Relaxed structures: P63/mmc Sm(0001) on I4/mcm Cr5B3(101)

8 cells of Sm(0001) on 3 of Cr5B3(101), with [1-100] along [11-1]; the film is strained by +2.7% and −3.0% in the plane and +0.2% along its normal. The learned potential PET-MAD placed the film on the substrate, for up to three pairs of terminations. DFT then relaxed up to 6 Å on each side of the interface, with the rest of the substrate held and the rest of the film rigid, and the same atoms of each slab alone.

The interface (B45Cr75Sm32), relaxed in r2SCAN+rVV10:
152
Lattice="-2.7022 5.6114 0 -13.5109 -5.6114 0 0 0 35.84" pbc="T T F"
Cr -12.511 -4.189 7.093
Cr -9.809 1.423 7.093
Cr -4.404 1.423 7.093
B -10.803 -3.06 7.432
B -8.101 2.552 7.432
B -2.696 2.552 7.432
Cr -12.456 -1.729 7.687
Cr -7.052 -1.729 7.687
Cr -4.35 3.882 7.687
B -11.413 0.136 7.811
B -6.008 0.136 7.811
B -0.604 0.136 7.811
Cr -15.319 -1.292 8.308
Cr -9.915 -1.292 8.308
Cr -4.51 -1.292 8.308
Cr -13.508 0.493 8.276
Cr -8.103 0.493 8.276
Cr -2.699 0.493 8.276
Cr -14.411 -3.462 8.543
Cr -9.007 -3.462 8.543
Cr -6.305 2.149 8.543
B -12.859 -4.89 8.973
B -10.157 0.721 8.973
B -4.753 0.722 8.973
Cr -11.772 -3.005 9.351
Cr -9.07 2.607 9.351
Cr -3.665 2.607 9.351
B -13.535 -1.686 9.582
B -8.13 -1.686 9.582
B -5.428 3.925 9.582
Cr -11.727 -0.377 9.917
Cr -6.323 -0.377 9.917
Cr -0.919 -0.377 9.917
B -10.181 -4.205 10.201
B -7.479 1.406 10.201
B -2.075 1.406 10.201
Cr -14.434 0.014 10.635
Cr -9.03 0.014 10.635
Cr -3.625 0.014 10.635
Cr -13.519 -3.893 10.785
Cr -10.817 1.718 10.785
Cr -5.413 1.718 10.785
Cr -9.887 -2.185 10.899
Cr -7.185 3.427 10.899
Cr -1.781 3.427 10.899
B -11.447 -3.594 11.347
B -8.745 2.018 11.347
B -3.341 2.018 11.347
Cr -12.588 -1.767 11.644
Cr -7.184 -1.767 11.644
Cr -4.482 3.845 11.644
B -10.803 -0.438 11.951
B -5.398 -0.438 11.951
B -2.696 5.173 11.951
Cr -12.585 0.893 12.275
Cr -7.18 0.893 12.275
Cr -1.776 0.893 12.275
B -14.149 -2.91 12.579
B -8.744 -2.91 12.579
B -6.042 2.702 12.579
Cr -12.585 -4.31 13.02
Cr -9.882 1.302 13.02
Cr -4.478 1.302 13.02
Cr -10.809 -2.603 13.138
Cr -8.107 3.009 13.138
Cr -2.702 3.009 13.138
Cr -14.433 -0.89 13.265
Cr -9.034 -0.896 13.264
Cr -3.619 -0.885 13.251
B -12.878 -2.296 13.708
B -7.475 -2.295 13.698
B -4.766 3.323 13.697
Cr -11.731 -0.501 14.011
Cr -6.337 -0.492 13.995
Cr -3.62 5.123 14.011
B -13.499 0.846 14.346
B -8.107 0.854 14.313
B -2.684 0.858 14.34
Cr -6.325 2.192 14.623
Cr -14.434 -3.416 14.661
Cr -9.021 -3.423 14.662
B -4.768 -1.606 14.926
B -10.17 -1.629 14.968
B -2.063 4.001 14.964
Cr -11.745 -3.041 15.389
Cr -9.038 2.576 15.367
Cr -3.632 2.586 15.376
Cr -13.516 -1.295 15.542
Cr -8.112 -1.312 15.53
Cr -5.409 4.329 15.511
Cr -12.571 -5.205 15.648
Cr -9.864 0.389 15.64
Cr -4.464 0.409 15.602
B -6.027 -0.985 16.03
B -11.422 -0.996 16.063
B -3.325 4.64 16.062
Cr -12.561 0.799 16.426
Cr -7.176 0.82 16.355
Cr -1.785 0.809 16.453
B -10.819 2.171 16.738
B -5.445 2.171 16.701
B -13.568 -3.468 16.773
Cr -7.186 3.52 16.899
Cr -9.914 -2.12 17.013
Cr -1.811 3.527 16.987
B -3.375 -0.403 17.543
Cr -12.554 -1.725 17.621
Cr -7.04 -1.721 17.645
B -14.162 -0.378 17.581
B -8.704 -0.436 17.559
Cr -4.443 3.896 17.621
Cr -11.696 -3.902 17.809
Cr -5.404 0.11 17.792
Cr -8.989 1.639 17.797
Cr -3.648 1.69 17.808
Cr -13.519 -5.56 17.897
Cr -10.734 0.038 17.859
B -7.358 0.305 18.349
B -12.79 0.223 18.471
B -2.093 0.217 18.519
Sm -6.588 2.519 19.396
Sm -8.811 -3.381 19.477
Sm -14.522 -3.293 19.52
Sm -11.571 -1.527 20.291
Sm -4.234 0.212 20.28
Sm -8.632 -0.045 20.374
Sm -14.466 0.286 20.37
Sm -3.821 4.18 20.411
Sm -6.657 -2.594 22.762
Sm -9.993 -3.938 23.101
Sm -2.97 2.243 23.134
Sm -13.277 -1.932 23.163
Sm -3.357 -1.288 23.214
Sm -6.399 0.927 23.201
Sm -13.551 -5.341 23.3
Sm -9.843 -0.473 23.368
Sm -11.113 -2.176 26.077
Sm -7.735 -0.773 26.077
Sm -14.153 -0.072 26.077
Sm -4.357 0.629 26.077
Sm -10.775 1.331 26.077
Sm -0.98 2.032 26.077
Sm -7.397 2.734 26.077
Sm -4.02 4.137 26.077
Sm -12.422 -3.832 28.861
Sm -9.044 -2.429 28.861
Sm -5.666 -1.026 28.861
Sm -12.084 -0.324 28.861
Sm -2.289 0.377 28.861
Sm -8.706 1.078 28.861
Sm -5.329 2.481 28.861
Sm -1.951 3.884 28.861

The strained slab of P63/mmc Sm(0001) alone (Sm32), relaxed in r2SCAN+rVV10:
32
Lattice="-2.7022 5.6114 0 -13.5109 -5.6114 0 0 0 21.6" pbc="T T F"
Sm -11.114 -2.172 6.462
Sm -7.736 -0.768 6.464
Sm -14.154 -0.067 6.462
Sm -4.359 0.634 6.463
Sm -10.776 1.335 6.459
Sm -0.981 2.036 6.461
Sm -7.398 2.738 6.458
Sm -4.02 4.141 6.461
Sm -13.506 -5.422 9.266
Sm -10.127 -4.019 9.265
Sm -6.75 -2.617 9.264
Sm -13.168 -1.915 9.265
Sm -3.373 -1.214 9.265
Sm -9.791 -0.512 9.265
Sm -6.413 0.891 9.266
Sm -3.034 2.294 9.265
Sm -14.48 -3.577 12.251
Sm -11.102 -2.174 12.251
Sm -7.725 -0.771 12.251
Sm -14.142 -0.07 12.251
Sm -4.347 0.632 12.251
Sm -10.765 1.333 12.251
Sm -7.387 2.736 12.251
Sm -4.009 4.139 12.251
Sm -12.412 -3.829 15.034
Sm -9.034 -2.427 15.034
Sm -5.656 -1.024 15.034
Sm -12.074 -0.322 15.034
Sm -2.278 0.379 15.034
Sm -8.696 1.081 15.034
Sm -5.318 2.483 15.034
Sm -1.941 3.886 15.034

The interface (B45Cr75Sm32), relaxed in r2SCAN+rVV10:
152
Lattice="-2.7022 5.6114 0 -13.5109 -5.6114 0 0 0 34.56" pbc="T T F"
Cr -11.767 -2.964 6.537
Cr -9.065 2.648 6.537
Cr -3.66 2.648 6.537
B -12.865 -1.172 6.628
B -7.461 -1.172 6.628
B -4.759 4.439 6.628
Cr -14.333 -2.614 7.239
Cr -8.929 -2.614 7.239
Cr -10.857 -1.025 7.235
Cr -5.452 -1.025 7.235
Cr -6.227 2.998 7.239
Cr -2.75 4.586 7.235
Cr -12.557 0.844 7.419
Cr -7.153 0.844 7.419
Cr -1.748 0.844 7.419
B -14.187 -0.507 7.511
B -8.783 -0.508 7.511
B -3.378 -0.508 7.511
Cr -12.589 -4.293 8.048
Cr -9.887 1.318 8.048
Cr -4.482 1.318 8.048
B -10.78 -3.024 8.418
B -8.078 2.587 8.418
B -2.674 2.587 8.418
Cr -12.589 -1.676 8.726
Cr -7.184 -1.676 8.726
Cr -4.482 3.935 8.726
B -11.423 0.117 8.995
B -6.019 0.117 8.995
B -0.614 0.117 8.995
Cr -15.255 -1.265 9.405
Cr -9.85 -1.265 9.405
Cr -4.446 -1.265 9.405
Cr -13.507 0.416 9.518
Cr -8.102 0.416 9.518
Cr -2.698 0.416 9.518
Cr -14.424 -3.474 9.693
Cr -9.02 -3.474 9.693
Cr -6.318 2.138 9.693
B -12.863 -4.885 10.102
B -10.161 0.727 10.102
B -4.757 0.727 10.102
Cr -11.733 -3.072 10.418
Cr -9.03 2.539 10.418
Cr -3.626 2.539 10.418
B -13.51 -1.731 10.738
B -8.106 -1.731 10.738
B -5.404 3.88 10.738
Cr -11.729 -0.401 11.054
Cr -6.325 -0.401 11.054
Cr -3.623 5.211 11.054
B -10.171 -4.211 11.355
B -7.469 1.4 11.355
B -2.064 1.4 11.355
Cr -14.437 0 11.795
Cr -9.033 0 11.795
Cr -3.629 0 11.795
Cr -13.511 -3.904 11.914
Cr -10.809 1.708 11.914
Cr -5.404 1.708 11.914
Cr -9.882 -2.196 12.033
Cr -7.18 3.415 12.033
Cr -1.776 3.415 12.033
B -11.447 -3.596 12.473
B -8.744 2.015 12.473
B -3.34 2.015 12.473
Cr -12.588 -1.789 12.776
Cr -7.177 -1.782 12.787
Cr -4.479 3.822 12.795
B -10.801 -0.44 13.094
B -5.399 -0.442 13.12
B -2.702 5.16 13.115
Cr -12.587 0.894 13.402
Cr -7.184 0.894 13.425
Cr -1.784 0.88 13.428
B -14.15 -2.929 13.724
B -8.74 -2.905 13.714
B -6.039 2.693 13.734
Cr -12.579 -4.324 14.15
Cr -9.885 1.307 14.164
Cr -4.469 1.3 14.173
Cr -10.807 -2.579 14.255
Cr -8.112 3.027 14.299
Cr -2.703 3.011 14.299
Cr -14.442 -0.924 14.418
Cr -9.039 -0.897 14.428
Cr -3.636 -0.918 14.447
B -12.894 -2.283 14.821
B -7.485 -2.281 14.844
B -4.775 3.319 14.867
Cr -11.737 -0.505 15.114
Cr -6.32 -0.512 15.185
Cr -3.597 5.073 15.193
B -13.491 0.829 15.442
B -2.69 0.834 15.489
B -8.127 0.865 15.467
Cr -14.43 -3.437 15.783
Cr -9.062 -3.407 15.752
Cr -6.356 2.21 15.789
B -10.155 -1.609 16.195
B -2.008 3.932 16.248
B -4.762 -1.645 16.274
Cr -11.73 -3.006 16.369
Cr -9.107 2.633 16.491
Cr -3.643 2.61 16.506
Cr -15.293 0.38 16.579
Cr -4.539 0.42 16.622
Cr -13.454 -1.355 16.749
Cr -8.125 -1.262 16.692
Cr -9.937 0.445 16.708
Cr -5.389 4.338 16.739
B -11.44 -0.955 17.141
B -6.026 -1.004 17.312
B -3.235 4.557 17.316
Cr -12.536 0.743 17.397
Cr -1.651 0.724 17.437
Cr -7.119 0.758 17.402
B -13.334 -3.515 17.574
B -8.254 -3.269 17.64
B -5.39 2.228 17.638
Sm -10.538 -2.432 18.953
Sm -7.453 2.906 19.033
Sm -1.648 2.948 18.999
Sm -14.959 0.512 19.396
Sm -4.487 0.676 19.445
Sm -7.546 -1.123 19.588
Sm -10.381 0.873 19.564
Sm -4.461 4.221 19.585
Sm -12.443 -0.223 22.148
Sm -9.294 -2.338 22.369
Sm -5.734 -0.953 22.433
Sm -2.471 0.681 22.359
Sm -8.866 1.21 22.442
Sm -5.589 2.598 22.425
Sm -2.237 4.094 22.448
Sm -12.701 -3.608 22.477
Sm -11.354 -1.994 25.31
Sm -7.977 -0.591 25.31
Sm -14.395 0.11 25.31
Sm -4.599 0.812 25.31
Sm -11.017 1.513 25.31
Sm -1.221 2.215 25.31
Sm -7.639 2.916 25.31
Sm -4.261 4.319 25.31
Sm -10.383 -3.846 28.094
Sm -7.005 -2.443 28.094
Sm -13.423 -1.741 28.094
Sm -3.628 -1.04 28.094
Sm -10.045 -0.338 28.094
Sm -0.25 0.363 28.094
Sm -6.668 1.064 28.094
Sm -3.29 2.467 28.094

The interface (B45Cr75Sm32), relaxed in r2SCAN+rVV10:
152
Lattice="-2.7022 5.6114 0 -13.5109 -5.6114 0 0 0 34.56" pbc="T T F"
B -10.704 -2.975 6.506
B -8.001 2.636 6.506
B -2.597 2.636 6.506
Cr -12.414 -1.704 6.669
Cr -7.009 -1.704 6.669
Cr -4.307 3.908 6.669
B -11.428 0.117 6.848
B -6.024 0.117 6.848
B -0.62 0.117 6.848
Cr -13.451 0.441 7.317
Cr -8.047 0.441 7.317
Cr -2.643 0.441 7.317
Cr -15.316 -1.255 7.353
Cr -9.912 -1.255 7.353
Cr -4.507 -1.255 7.353
Cr -14.477 -3.48 7.608
Cr -9.072 -3.48 7.608
Cr -6.37 2.131 7.608
B -12.845 -4.829 7.777
B -10.143 0.782 7.777
B -4.738 0.782 7.777
Cr -11.755 -3.024 8.293
Cr -9.053 2.588 8.293
Cr -3.649 2.588 8.293
B -13.525 -1.691 8.562
B -8.12 -1.691 8.562
B -5.418 3.92 8.562
Cr -11.729 -0.374 8.921
Cr -6.325 -0.374 8.921
Cr -0.921 -0.374 8.921
B -10.187 -4.213 9.207
B -7.485 1.398 9.207
B -2.081 1.398 9.207
Cr -14.459 0.026 9.604
Cr -9.054 0.026 9.604
Cr -3.65 0.026 9.604
Cr -13.508 -3.906 9.754
Cr -10.806 1.706 9.754
Cr -5.401 1.705 9.754
Cr -9.888 -2.179 9.885
Cr -7.186 3.433 9.885
Cr -1.782 3.433 9.885
B -11.449 -3.591 10.323
B -8.747 2.021 10.323
B -3.343 2.021 10.323
Cr -12.589 -1.767 10.618
Cr -7.185 -1.767 10.618
Cr -4.482 3.844 10.618
B -10.804 -0.436 10.937
B -5.399 -0.436 10.937
B -2.697 5.175 10.937
Cr -12.587 0.896 11.262
Cr -7.183 0.896 11.262
Cr -1.778 0.896 11.262
B -14.149 -2.91 11.56
B -8.744 -2.91 11.56
B -6.042 2.702 11.56
Cr -12.585 -4.31 12.001
Cr -9.882 1.302 12.001
Cr -4.478 1.302 12.001
Cr -10.809 -2.603 12.119
Cr -8.107 3.009 12.119
Cr -2.702 3.009 12.119
Cr -14.437 -0.895 12.238
Cr -9.033 -0.895 12.238
Cr -3.629 -0.895 12.238
B -12.88 -2.298 12.681
B -7.471 -2.29 12.681
B -4.77 3.321 12.686
Cr -11.74 -0.499 12.978
Cr -6.325 -0.493 12.998
Cr -3.623 5.111 13.005
B -13.518 0.846 13.306
B -2.697 0.841 13.327
B -8.101 0.856 13.311
Cr -14.435 -3.432 13.624
Cr -9.037 -3.423 13.607
Cr -6.33 2.186 13.615
B -10.164 -1.619 13.931
B -4.763 -1.622 13.953
B -2.059 3.979 13.961
Cr -11.731 -3.021 14.342
Cr -3.629 2.595 14.349
Cr -9.036 2.608 14.356
Cr -13.514 -1.303 14.516
Cr -8.104 -1.293 14.51
Cr -5.402 4.313 14.529
Cr -9.879 0.391 14.593
Cr -4.465 0.367 14.627
Cr -15.269 0.359 14.651
B -11.433 -0.998 15.016
B -6.032 -0.997 15.081
B -3.31 4.598 15.088
Cr -12.621 0.788 15.339
Cr -7.197 0.771 15.353
Cr -1.773 0.75 15.378
B -13.484 -3.448 15.6
B -10.798 2.18 15.614
B -5.412 2.157 15.603
Cr -9.888 -2.155 16.002
Cr -7.199 3.445 16.02
Cr -1.774 3.428 16.056
B -8.808 -0.341 16.432
B -14.159 -0.376 16.508
B -3.39 -0.38 16.491
Cr -12.504 -1.699 16.635
Cr -7.216 -1.692 16.724
Cr -10.86 0.179 16.728
Cr -3.587 1.688 16.713
Cr -4.474 3.881 16.689
Cr -11.714 -3.915 16.826
Cr -8.974 1.734 16.827
Cr -5.479 0.098 16.896
Cr -2.711 5.605 16.956
Cr -14.349 -3.624 17.533
B -12.839 0.304 17.463
B -7.562 0.289 17.47
B -2.115 0.287 17.52
Cr -9.033 -3.511 17.56
Cr -6.293 2.059 17.56
Sm -9.853 -0.8 18.939
Sm -14.022 -1.384 19.116
Sm -3.883 -1.094 19.07
Sm -3.539 2.5 19.297
Sm -9.595 2.707 19.496
Sm -11.232 -3.677 19.588
Sm -0.785 0.482 19.882
Sm -6.815 0.663 19.9
Sm -12.283 -0.163 22.221
Sm -9.226 -2.277 22.307
Sm -5.532 2.713 22.395
Sm -2.143 4.034 22.409
Sm -5.848 -1.001 22.54
Sm -2.705 0.533 22.487
Sm -8.948 1.128 22.544
Sm -12.673 -3.584 22.574
Sm -10.598 -3.968 25.356
Sm -7.22 -2.565 25.356
Sm -13.638 -1.864 25.356
Sm -3.843 -1.162 25.356
Sm -10.26 -0.461 25.356
Sm -0.465 0.24 25.356
Sm -6.883 0.942 25.356
Sm -3.505 2.345 25.356
Sm -11.569 -2.116 28.139
Sm -8.192 -0.713 28.139
Sm -14.609 -0.012 28.139
Sm -4.814 0.689 28.139
Sm -11.232 1.391 28.139
Sm -1.436 2.092 28.139
Sm -7.854 2.794 28.139
Sm -4.476 4.196 28.139
